Relaxed structures: P42/mnm TiO2(100) on P63/mmc SrAgP(10-14)

6 cells of TiO2(100) on 1 of SrAgP(10-14), with [010] along [1-210]; the film is strained by −2.4% and −4.2% in the plane and +4.0% along its normal. The learned potential PET-MAD placed the film on the substrate, for up to three pairs of terminations. DFT then relaxed up to 6 Å on each side of the interface, with the rest of the substrate held and the rest of the film rigid, and the same atoms of each slab alone.

The interface (26 Ag, 96 O, 26 P, 26 Sr and 48 Ti atoms), relaxed in r2SCAN+rVV10:
222
Lattice="4.394 0 0 0 17.3138 0 0 0 57.6" pbc="T T F"
Ag 2.199 5.796 6.861
P 0 6.056 7.712
Sr 4.389 3.096 8.267
Sr 4.391 11.581 8.323
Ag 0.002 8.439 8.445
P 0.002 17.194 8.913
Ag 2.2 1.007 9.198
P 2.198 9.706 9.196
Sr 2.198 15.29 9.841
Sr 2.196 6.465 9.899
P 2.198 3.276 10.546
Ag 2.197 11.954 10.495
Ag 0.002 4.425 11.14
P 4.393 13.056 11.071
Sr 4.393 1.191 11.699
Sr 4.392 9.769 11.683
Ag 0.002 15.3 12.275
P 0 6.638 12.359
Ag 2.197 7.733 12.909
P 2.197 16.389 12.909
Sr 2.197 4.519 13.514
Sr 2.197 13.176 13.514
Ag 2.197 1.306 14.118
P 2.197 9.963 14.118
P 0 2.421 14.723
Ag 0 11.078 14.723
Sr 0 7.865 15.327
Sr 0 16.521 15.327
Ag 0 4.651 15.932
P 0 13.308 15.932
P 2.197 5.766 16.536
Ag 2.197 14.423 16.536
Sr 2.197 2.553 17.141
Sr 2.197 11.21 17.141
Ag 2.197 7.997 17.745
P 2.197 16.654 17.745
Ag 0 0.455 18.35
P 0 9.112 18.35
Sr 0 5.898 18.954
Sr 0 14.555 18.954
P 0 2.685 19.559
Ag 0 11.342 19.559
Ag 2.197 3.8 20.163
P 2.197 12.457 20.163
Sr 2.197 0.587 20.768
Sr 2.197 9.244 20.768
P 2.197 6.03 21.372
Ag 2.197 14.687 21.372
Ag 0 7.146 21.977
P 0 15.803 21.977
Sr 0 3.932 22.581
Sr 0 12.589 22.581
Ag 0 0.719 23.186
P 0 9.376 23.186
P 2.197 1.834 23.79
Ag 2.197 10.491 23.79
Sr 2.197 7.278 24.395
Sr 2.197 15.935 24.395
Ag 2.197 4.064 24.999
P 2.197 12.721 24.999
P 0.007 5.225 25.486
Ag 4.392 13.777 25.697
Sr 4.384 10.537 26.154
Sr 4.369 1.947 26.276
Ag 0.025 7.364 27.017
P 4.346 16.004 26.981
P 2.212 8.539 27.366
Ag 2.137 17.104 27.554
Sr 2.242 5.253 27.845
Sr 2.176 13.828 28.099
P 2.151 2.104 28.596
Ag 2.13 10.752 28.64
P 4.348 11.816 28.879
Ag 4.386 3.36 29.279
P 0.068 5.798 29.774
Sr 4.238 0.333 30.001
Sr 4.176 8.802 30.005
Ag 2.167 5.665 30.918
O 4.072 16.22 32.035
O 4.056 1.671 32.086
O 4.015 10.314 32.116
O 3.788 7.646 32.235
O 3.771 13.299 32.172
O 3.533 4.558 32.394
Ti 0.006 6.077 33.057
Ti 0.005 11.841 33.119
Ti 0.021 3.179 33.207
Ti 0.03 14.702 33.154
Ti 0.115 0.289 33.331
Ti 0.104 8.964 33.392
O 1.175 4.606 33.838
O 1.189 13.288 33.848
O 1.204 7.487 33.904
O 1.21 16.154 33.94
O 1.198 1.719 33.98
O 1.206 10.438 33.962
O 3.323 6.084 34.633
O 3.314 11.827 34.609
O 3.317 14.739 34.612
O 3.303 0.288 34.669
O 3.324 3.131 34.682
O 3.303 8.964 34.729
Ti 2.294 4.639 35.452
Ti 2.278 7.471 35.534
Ti 2.29 13.274 35.465
Ti 2.273 16.152 35.549
Ti 2.262 1.759 35.578
Ti 2.253 10.404 35.563
O 1.342 3.198 36.35
O 1.34 6.043 36.334
O 1.321 8.947 36.346
O 1.35 11.868 36.347
O 1.352 14.703 36.334
O 1.34 0.277 36.365
O 3.542 1.728 37.042
O 3.543 4.62 37.016
O 3.534 7.504 37.037
O 3.542 10.403 37.036
O 3.553 13.282 37.002
O 3.549 16.158 37.025
Ti 0.08 0.289 37.904
Ti 0.08 3.175 37.904
Ti 0.08 6.061 37.904
Ti 0.08 8.946 37.904
Ti 0.08 11.832 37.904
Ti 0.08 14.717 37.904
O 0.997 1.735 38.792
O 0.997 4.621 38.792
O 0.997 7.507 38.792
O 0.997 10.392 38.792
O 0.997 13.278 38.792
O 0.997 16.163 38.792
O 3.192 0.297 39.404
O 3.192 3.183 39.404
O 3.192 6.068 39.404
O 3.192 8.954 39.404
O 3.192 11.839 39.404
O 3.192 14.725 39.404
Ti 2.277 1.734 40.289
Ti 2.277 4.62 40.289
Ti 2.277 7.506 40.289
Ti 2.277 10.391 40.289
Ti 2.277 13.277 40.289
Ti 2.277 16.163 40.289
O 1.362 0.289 41.179
O 1.362 3.175 41.179
O 1.362 6.061 41.179
O 1.362 8.946 41.179
O 1.362 11.832 41.179
O 1.362 14.717 41.179
O 3.561 1.729 41.789
O 3.561 4.614 41.789
O 3.561 7.5 41.789
O 3.561 10.386 41.789
O 3.561 13.271 41.789
O 3.561 16.157 41.789
Ti 0.08 0.289 42.677
Ti 0.08 3.175 42.677
Ti 0.08 6.061 42.677
Ti 0.08 8.946 42.677
Ti 0.08 11.832 42.677
Ti 0.08 14.717 42.677
O 0.997 1.735 43.565
O 0.997 4.621 43.565
O 0.997 7.507 43.565
O 0.997 10.392 43.565
O 0.997 13.278 43.565
O 0.997 16.163 43.565
O 3.192 0.297 44.176
O 3.192 3.183 44.176
O 3.192 6.068 44.176
O 3.192 8.954 44.176
O 3.192 11.839 44.176
O 3.192 14.725 44.176
Ti 2.277 1.734 45.062
Ti 2.277 4.62 45.062
Ti 2.277 7.506 45.062
Ti 2.277 10.391 45.062
Ti 2.277 13.277 45.062
Ti 2.277 16.163 45.062
O 1.378 0.295 45.938
O 1.378 3.18 45.938
O 1.378 6.066 45.938
O 1.378 8.951 45.938
O 1.378 11.837 45.938
O 1.378 14.723 45.938
O 3.573 1.736 46.598
O 3.573 4.622 46.598
O 3.573 7.508 46.598
O 3.573 10.393 46.598
O 3.573 13.279 46.598
O 3.573 16.165 46.598
Ti 0.053 0.294 47.467
Ti 0.053 3.179 47.467
Ti 0.053 6.065 47.467
Ti 0.053 8.951 47.467
Ti 0.053 11.836 47.467
Ti 0.053 14.722 47.467
O 1.115 1.735 48.289
O 1.115 4.621 48.289
O 1.115 7.506 48.289
O 1.115 10.392 48.289
O 1.115 13.278 48.289
O 1.115 16.163 48.289
O 3.406 0.297 49.02
O 3.406 3.183 49.02
O 3.406 6.069 49.02
O 3.406 8.954 49.02
O 3.406 11.84 49.02
O 3.406 14.725 49.02
Ti 2.207 1.732 49.765
Ti 2.207 4.618 49.765
Ti 2.207 7.503 49.765
Ti 2.207 10.389 49.765
Ti 2.207 13.275 49.765
Ti 2.207 16.16 49.765
O 1.647 0.293 50.742
O 1.647 3.179 50.742
O 1.647 6.065 50.742
O 1.647 8.95 50.742
O 1.647 11.836 50.742
O 1.647 14.722 50.742

The strained slab of P42/mnm TiO2(100) alone (96 O and 48 Ti atoms), relaxed in r2SCAN+rVV10:
144
Lattice="4.394 0 0 0 17.3138 0 0 0 32" pbc="T T F"
O 3.818 1.748 6.738
O 3.818 4.633 6.738
O 3.818 7.519 6.738
O 3.818 10.405 6.738
O 3.818 13.29 6.738
O 3.818 16.176 6.738
Ti 4.378 0.305 7.713
Ti 4.378 3.19 7.713
Ti 4.378 6.076 7.713
Ti 4.378 8.962 7.713
Ti 4.378 11.847 7.713
Ti 4.378 14.733 7.713
O 1.185 1.748 8.458
O 1.185 4.634 8.458
O 1.185 7.519 8.458
O 1.185 10.405 8.458
O 1.185 13.29 8.458
O 1.185 16.176 8.458
O 3.297 0.305 9.207
O 3.297 3.191 9.207
O 3.297 6.076 9.208
O 3.297 8.962 9.207
O 3.297 11.847 9.208
O 3.297 14.733 9.207
Ti 2.229 1.748 10.014
Ti 2.227 4.634 10.015
Ti 2.229 7.519 10.014
Ti 2.227 10.405 10.015
Ti 2.229 13.29 10.014
Ti 2.227 16.176 10.015
O 1.338 0.305 10.881
O 1.338 3.191 10.881
O 1.338 6.077 10.881
O 1.338 8.962 10.881
O 1.338 11.848 10.881
O 1.338 14.733 10.881
O 3.534 1.748 11.558
O 3.534 4.634 11.558
O 3.534 7.519 11.558
O 3.534 10.405 11.558
O 3.534 13.291 11.558
O 3.534 16.176 11.558
Ti 0.053 0.302 12.423
Ti 0.053 3.188 12.423
Ti 0.053 6.074 12.423
Ti 0.053 8.959 12.423
Ti 0.053 11.845 12.423
Ti 0.053 14.73 12.423
O 0.97 1.748 13.311
O 0.97 4.634 13.311
O 0.97 7.519 13.311
O 0.97 10.405 13.311
O 0.97 13.291 13.311
O 0.97 16.176 13.311
O 3.165 0.31 13.922
O 3.165 3.195 13.922
O 3.165 6.081 13.922
O 3.165 8.967 13.922
O 3.165 11.852 13.922
O 3.165 14.738 13.922
Ti 2.25 1.747 14.808
Ti 2.25 4.633 14.808
Ti 2.25 7.519 14.808
Ti 2.25 10.404 14.808
Ti 2.25 13.29 14.808
Ti 2.25 16.176 14.808
O 1.335 0.302 15.698
O 1.335 3.188 15.698
O 1.335 6.073 15.698
O 1.335 8.959 15.698
O 1.335 11.845 15.698
O 1.335 14.73 15.698
O 3.534 1.742 16.308
O 3.534 4.627 16.308
O 3.534 7.513 16.308
O 3.534 10.399 16.308
O 3.534 13.284 16.308
O 3.534 16.17 16.308
Ti 0.053 0.302 17.195
Ti 0.053 3.188 17.195
Ti 0.053 6.074 17.195
Ti 0.053 8.959 17.195
Ti 0.053 11.845 17.195
Ti 0.053 14.73 17.195
O 0.97 1.748 18.083
O 0.97 4.634 18.083
O 0.97 7.519 18.083
O 0.97 10.405 18.083
O 0.97 13.291 18.083
O 0.97 16.176 18.083
O 3.165 0.31 18.695
O 3.165 3.195 18.695
O 3.165 6.081 18.695
O 3.165 8.967 18.695
O 3.165 11.852 18.695
O 3.165 14.738 18.695
Ti 2.25 1.747 19.581
Ti 2.25 4.633 19.581
Ti 2.25 7.519 19.581
Ti 2.25 10.404 19.581
Ti 2.25 13.29 19.581
Ti 2.25 16.176 19.581
O 1.351 0.307 20.457
O 1.351 3.193 20.457
O 1.351 6.079 20.457
O 1.351 8.964 20.457
O 1.351 11.85 20.457
O 1.351 14.736 20.457
O 3.546 1.749 21.117
O 3.546 4.635 21.117
O 3.546 7.521 21.117
O 3.546 10.406 21.117
O 3.546 13.292 21.117
O 3.546 16.177 21.117
Ti 0.026 0.307 21.986
Ti 0.026 3.192 21.986
Ti 0.026 6.078 21.986
Ti 0.026 8.963 21.986
Ti 0.026 11.849 21.986
Ti 0.026 14.735 21.986
O 1.088 1.748 22.807
O 1.088 4.634 22.807
O 1.088 7.519 22.807
O 1.088 10.405 22.807
O 1.088 13.291 22.807
O 1.088 16.176 22.807
O 3.379 0.31 23.539
O 3.379 3.196 23.539
O 3.379 6.082 23.539
O 3.379 8.967 23.539
O 3.379 11.853 23.539
O 3.379 14.738 23.539
Ti 2.18 1.745 24.284
Ti 2.18 4.631 24.284
Ti 2.18 7.516 24.284
Ti 2.18 10.402 24.284
Ti 2.18 13.287 24.284
Ti 2.18 16.173 24.284
O 1.62 0.306 25.261
O 1.62 3.192 25.261
O 1.62 6.078 25.261
O 1.62 8.963 25.261
O 1.62 11.849 25.261
O 1.62 14.734 25.261
